Relaxed structures: Ti10PdSb5

One point defect at a time was put into Ti10PdSb5: Pd-on-Ti antisite (6-fold site); Ti-on-Sb antisite (next to 10 Ti); C interstitial. The perfect cell has 32 atoms. Its lattice was held, and the atoms relaxed.

Ti10PdSb5 (C2), relaxed in r2SCAN+D3(BJ)-ATM:
{"group": "C2", "cell": {"a": 11.692, "b": 10.452, "c": 5.239, "beta": 116.62}, "sites": [["Pd", "2a", 0, 0.9999, 0], ["Sb", "2b", 0, 0, 0.5], ["Sb", "4c", 0.1636, 0.3364, 0.9136], ["Sb", "4c", 0.1636, 0.6636, 0.4136], ["Ti", "2a", 0, 0.5, 0], ["Ti", "2b", 0, 0.5, 0.5], ["Ti", "4c", 0.0766, 0.2245, 0.3246], ["Ti", "4c", 0.0766, 0.7755, 0.8285], ["Ti", "4c", 0.2245, 0.0766, 0.9765], ["Ti", "4c", 0.2245, 0.9234, 0.4725]]}

A neutral Pd-on-Ti antisite (6-fold site) in Ti10PdSb5 (C2), 32-atom cell, relaxed in r2SCAN:
32
Lattice="-5.2463 5.2463 2.6332 5.2463 5.2463 2.6332 0 0 -10.5328" pbc="T T T"
Ti 0.797 2.331 -9.228
Ti 0.002 5.239 -7.841
Ti -0.791 2.378 -6.592
Sb 1.737 3.522 -6.586
Ti -2.896 4.452 -6.603
Ti 2.895 6.049 -6.617
Sb -1.719 6.962 -6.581
Pd -0.002 0.027 -5.263
Ti 0.016 5.246 -5.266
Sb 5.238 5.246 -5.266
Pd -0.002 10.466 -5.27
Sb -1.719 3.531 -3.952
Ti 0.81 2.38 -3.933
Ti 2.895 4.443 -3.916
Ti -2.896 6.04 -3.93
Sb 1.737 6.971 -3.947
Ti -0.791 8.115 -3.941
Ti 0.002 5.253 -2.692
Ti -0.816 2.337 -1.312
Sb 1.7 3.548 -1.306
Ti -2.927 4.428 -1.341
Ti 2.928 6.057 -1.327
Sb -1.716 6.954 -1.316
Ti 0.797 8.162 -1.304
Sb -5.24 5.246 0
Pd -0.022 5.246 0
Sb -1.716 3.539 1.316
Ti 2.928 4.435 1.327
Ti -2.927 6.065 1.341
Sb 1.7 6.944 1.306
Ti -0.816 8.156 1.312
Ti 0.81 8.113 3.933

A neutral Pd-on-Ti antisite (6-fold site) in Ti10PdSb5 (C2), 32-atom cell, relaxed in PBEsol:
32
Lattice="-5.2096 5.2096 2.6011 5.2096 5.2096 2.6011 0 0 -10.4045" pbc="T T T"
Ti 0.786 2.319 -9.115
Ti 0.001 5.203 -7.731
Ti -0.777 2.361 -6.514
Sb 1.735 3.495 -6.506
Ti -2.877 4.424 -6.519
Ti 2.882 6.007 -6.534
Sb -1.715 6.921 -6.503
Pd -0.002 0.025 -5.2
Ti 0.014 5.21 -5.202
Sb 5.204 5.21 -5.202
Pd -0.002 10.395 -5.205
Ti 0.798 2.36 -3.886
Sb -1.715 3.499 -3.902
Ti 2.882 4.412 -3.871
Ti -2.877 5.995 -3.885
Sb 1.735 6.925 -3.898
Ti -0.777 8.058 -3.891
Ti 0.001 5.216 -2.673
Ti -0.806 2.322 -1.297
Sb 1.693 3.519 -1.303
Ti -2.91 4.399 -1.328
Ti 2.906 6.01 -1.311
Sb -1.71 6.904 -1.307
Ti 0.786 8.1 -1.289
Sb -5.204 5.21 0
Pd -0.015 5.21 0
Sb -1.71 3.515 1.307
Ti 2.906 4.409 1.311
Ti -2.91 6.02 1.328
Sb 1.693 6.9 1.303
Ti -0.806 8.097 1.296
Ti 0.798 8.059 3.886

A neutral Pd-on-Ti antisite (6-fold site) in Ti10PdSb5 (C2), 32-atom cell, relaxed in r2SCAN+D3(BJ)-ATM:
32
Lattice="-5.2262 5.2262 2.6197 5.2262 5.2262 2.6197 0 0 -10.4786" pbc="T T T"
Ti 0.794 2.322 -9.181
Ti 0.001 5.22 -7.799
Ti -0.788 2.368 -6.559
Sb 1.732 3.508 -6.552
Ti -2.883 4.435 -6.567
Ti 2.884 6.026 -6.581
Sb -1.713 6.937 -6.546
Pd -0.002 0.026 -5.236
Ti 0.016 5.226 -5.239
Sb 5.219 5.226 -5.239
Pd -0.002 10.426 -5.243
Ti 0.807 2.371 -3.913
Sb -1.713 3.515 -3.933
Ti 2.884 4.426 -3.898
Ti -2.883 6.017 -3.911
Sb 1.732 6.945 -3.927
Ti -0.788 8.084 -3.919
Ti 0.001 5.233 -2.68
Ti -0.814 2.33 -1.306
Sb 1.694 3.533 -1.301
Ti -2.914 4.411 -1.332
Ti 2.914 6.034 -1.319
Sb -1.71 6.928 -1.31
Ti 0.794 8.13 -1.297
Sb -5.22 5.226 0
Pd -0.02 5.226 0
Sb -1.71 3.524 1.31
Ti 2.914 4.418 1.319
Ti -2.914 6.042 1.332
Sb 1.694 6.92 1.301
Ti -0.814 8.123 1.306
Ti 0.807 8.082 3.913

A neutral Ti-on-Sb antisite (next to 10 Ti) in Ti10PdSb5 (C2), 32-atom cell, relaxed in r2SCAN:
32
Lattice="-5.2463 5.2463 2.6332 5.2463 5.2463 2.6332 0 0 -10.5328" pbc="T T T"
Ti 0.808 2.32 -9.203
Ti 2.888 6.059 -6.662
Ti -0.828 2.349 -6.563
Sb 1.696 3.521 -6.583
Ti -2.873 4.441 -6.576
Sb -1.718 7 -6.588
Sb 5.231 5.234 -5.269
Pd 0.012 10.425 -5.26
Ti -0.067 5.205 -5.246
Ti 0.783 2.357 -3.97
Ti 2.861 4.416 -3.97
Ti -2.89 6.033 -3.963
Sb 1.699 6.95 -3.979
Ti -0.828 8.105 -3.922
Sb -1.775 3.466 -3.818
Ti -0.002 5.226 -2.65
Pd 5.207 5.264 -2.642
Sb 1.734 3.501 -1.319
Ti -2.944 4.421 -1.303
Ti 2.861 6.017 -1.346
Sb -1.753 6.924 -1.308
Ti 0.749 8.113 -1.287
Ti -0.788 2.322 -1.243
Sb 5.209 5.237 0
Ti 0.162 5.388 0.01
Ti 1.813 7.06 1.245
Sb -1.656 3.587 1.275
Ti 2.792 4.56 1.338
Ti -0.696 8.052 1.28
Ti -2.94 6.037 1.362
Ti 0.151 5.413 2.62
Ti 0.842 8.127 3.909

A neutral Ti-on-Sb antisite (next to 10 Ti) in Ti10PdSb5 (C2), 32-atom cell, relaxed in PBEsol:
32
Lattice="-5.2096 5.2096 2.6011 5.2096 5.2096 2.6011 0 0 -10.4045" pbc="T T T"
Ti 0.8 2.302 -9.095
Ti 2.867 6.019 -6.568
Ti -0.82 2.332 -6.484
Sb 1.688 3.495 -6.504
Ti -2.854 4.415 -6.495
Sb -1.709 6.96 -6.508
Ti -0.061 5.177 -5.184
Sb 5.194 5.199 -5.205
Pd 0.006 10.354 -5.197
Ti 0.777 2.337 -3.919
Ti 2.844 4.388 -3.922
Ti -2.873 5.989 -3.913
Sb 1.692 6.906 -3.929
Ti -0.818 8.049 -3.868
Sb -1.759 3.443 -3.786
Ti 0 5.189 -2.618
Pd 5.174 5.222 -2.609
Sb 1.726 3.474 -1.301
Ti -2.931 4.385 -1.291
Ti 2.844 5.977 -1.332
Sb -1.742 6.875 -1.288
Ti 0.748 8.058 -1.281
Ti -0.784 2.299 -1.232
Sb 5.17 5.196 0
Ti 0.157 5.343 0.014
Ti 1.803 7.012 1.231
Sb -1.647 3.56 1.265
Ti 2.775 4.531 1.324
Ti -2.921 5.994 1.343
Ti -0.692 7.996 1.263
Ti 0.141 5.371 2.588
Ti 0.837 8.07 3.867

A neutral Ti-on-Sb antisite (next to 10 Ti) in Ti10PdSb5 (C2), 32-atom cell, relaxed in r2SCAN+D3(BJ)-ATM:
32
Lattice="-5.2262 5.2262 2.6197 5.2262 5.2262 2.6197 0 0 -10.4786" pbc="T T T"
Ti 0.806 2.313 -9.155
Ti 2.876 6.036 -6.623
Sb -1.712 6.975 -6.554
Ti -0.826 2.341 -6.531
Sb 1.69 3.506 -6.55
Ti -2.861 4.423 -6.54
Ti -0.066 5.185 -5.22
Sb 5.21 5.215 -5.242
Pd 0.01 10.385 -5.233
Ti 2.848 4.399 -3.951
Sb 1.693 6.924 -3.959
Ti 0.78 2.348 -3.948
Ti -2.88 6.009 -3.941
Ti -0.825 8.072 -3.9
Sb -1.769 3.451 -3.801
Ti -0.003 5.206 -2.636
Pd 5.187 5.241 -2.629
Sb 1.729 3.487 -1.312
Ti -2.931 4.401 -1.294
Ti 2.852 5.993 -1.342
Sb -1.748 6.898 -1.299
Ti 0.746 8.083 -1.285
Ti -0.786 2.315 -1.237
Sb 5.189 5.217 0
Ti 0.161 5.368 0.01
Ti 1.808 7.033 1.236
Sb -1.649 3.573 1.272
Ti 2.783 4.539 1.331
Ti -0.695 8.022 1.273
Ti -2.927 6.014 1.353
Ti 0.152 5.393 2.608
Ti 0.839 8.097 3.89

A neutral C interstitial in Ti10PdSb5 (C2), 32-atom cell, relaxed in r2SCAN:
33
Lattice="-5.2463 5.2463 2.6332 5.2463 5.2463 2.6332 0 0 -10.5328" pbc="T T T"
Ti 0.829 2.409 -9.234
Sb 0.047 0.091 -7.89
Ti 2.996 6.088 -6.718
Ti -0.755 2.457 -6.589
Sb 1.82 3.575 -6.607
Ti -2.889 4.428 -6.586
Sb -1.697 6.983 -6.528
Ti -0.009 5.189 -5.29
Pd 0.004 10.442 -5.252
Pd -0.076 0.241 -5.212
Sb 1.844 6.895 -4.244
Sb -1.795 3.542 -3.975
Ti 2.954 4.424 -3.955
Ti 0.759 2.445 -3.927
Ti -2.815 6.112 -3.889
Ti -0.609 8.022 -3.64
Ti 0.011 5.152 -2.723
C 0.715 6.749 -1.83
Ti 2.714 6.124 -1.472
Ti -0.828 2.41 -1.279
Sb 1.71 3.521 -1.306
Ti -2.95 4.498 -1.272
Sb -1.812 6.976 -1.198
Ti 0.714 8.481 -0.953
Sb 5.157 5.33 0.007
Ti 0.065 5.355 -0.034
Sb -1.674 3.601 1.285
Ti 2.836 4.5 1.263
Ti -2.935 6.053 1.375
Sb 1.709 7.034 1.422
Ti -0.825 8.149 1.442
Ti 0.016 5.276 2.639
Ti 0.818 8.223 3.969

A neutral C interstitial in Ti10PdSb5 (C2), 32-atom cell, relaxed in PBEsol:
33
Lattice="-5.2096 5.2096 2.6011 5.2096 5.2096 2.6011 0 0 -10.4045" pbc="T T T"
Ti 0.82 2.389 -9.126
Sb 0.046 0.093 -7.791
Ti 2.978 6.045 -6.637
Ti -0.744 2.447 -6.522
Sb 1.821 3.543 -6.528
Ti -2.872 4.398 -6.501
Sb -1.692 6.937 -6.441
Ti -0.001 5.152 -5.231
Pd 0.004 10.367 -5.185
Pd -0.09 0.251 -5.148
Sb 1.839 6.845 -4.176
Ti 0.759 2.42 -3.883
Sb -1.781 3.507 -3.936
Ti 2.941 4.394 -3.91
Ti -2.804 6.06 -3.834
Ti -0.589 7.958 -3.573
Ti 0.006 5.104 -2.703
C 0.681 6.729 -1.849
Ti 2.677 6.083 -1.434
Ti -0.821 2.388 -1.272
Sb 1.7 3.494 -1.295
Ti -2.933 4.474 -1.261
Sb -1.785 6.929 -1.171
Ti 0.723 8.439 -0.93
Ti 0.068 5.313 -0.038
Sb 5.122 5.288 0.01
Ti 2.815 4.47 1.246
Sb -1.668 3.572 1.265
Ti -2.917 6.008 1.358
Sb 1.699 6.987 1.397
Ti -0.82 8.097 1.43
Ti 0.017 5.239 2.609
Ti 0.808 8.161 3.931

A neutral C interstitial in Ti10PdSb5 (C2), 32-atom cell, relaxed in r2SCAN+D3(BJ)-ATM:
33
Lattice="-5.2262 5.2262 2.6197 5.2262 5.2262 2.6197 0 0 -10.4786" pbc="T T T"
Ti 0.824 2.399 -9.187
Sb 0.044 0.092 -7.849
Ti 2.979 6.064 -6.678
Ti -0.757 2.447 -6.557
Sb 1.809 3.559 -6.573
Ti -2.879 4.414 -6.551
Sb -1.694 6.96 -6.492
Ti -0.008 5.175 -5.263
Pd -0.074 0.238 -5.185
Pd 0.001 10.406 -5.225
Sb 1.834 6.872 -4.207
Sb -1.786 3.525 -3.958
Ti 0.76 2.434 -3.906
Ti 2.939 4.408 -3.937
Ti -2.806 6.086 -3.871
Ti -0.618 8.003 -3.64
Ti 0.008 5.128 -2.71
C 0.716 6.718 -1.814
Ti 2.713 6.095 -1.456
Ti -0.824 2.401 -1.276
Sb 1.706 3.506 -1.301
Ti -2.931 4.481 -1.269
Sb -1.799 6.951 -1.197
Ti 0.715 8.451 -0.949
Ti 0.063 5.33 -0.032
Sb 5.144 5.306 0.008
Sb -1.672 3.584 1.28
Ti 2.826 4.483 1.257
Ti -2.92 6.031 1.363
Sb 1.704 7.007 1.413
Ti -0.822 8.117 1.433
Ti 0.013 5.259 2.626
Ti 0.813 8.188 3.955
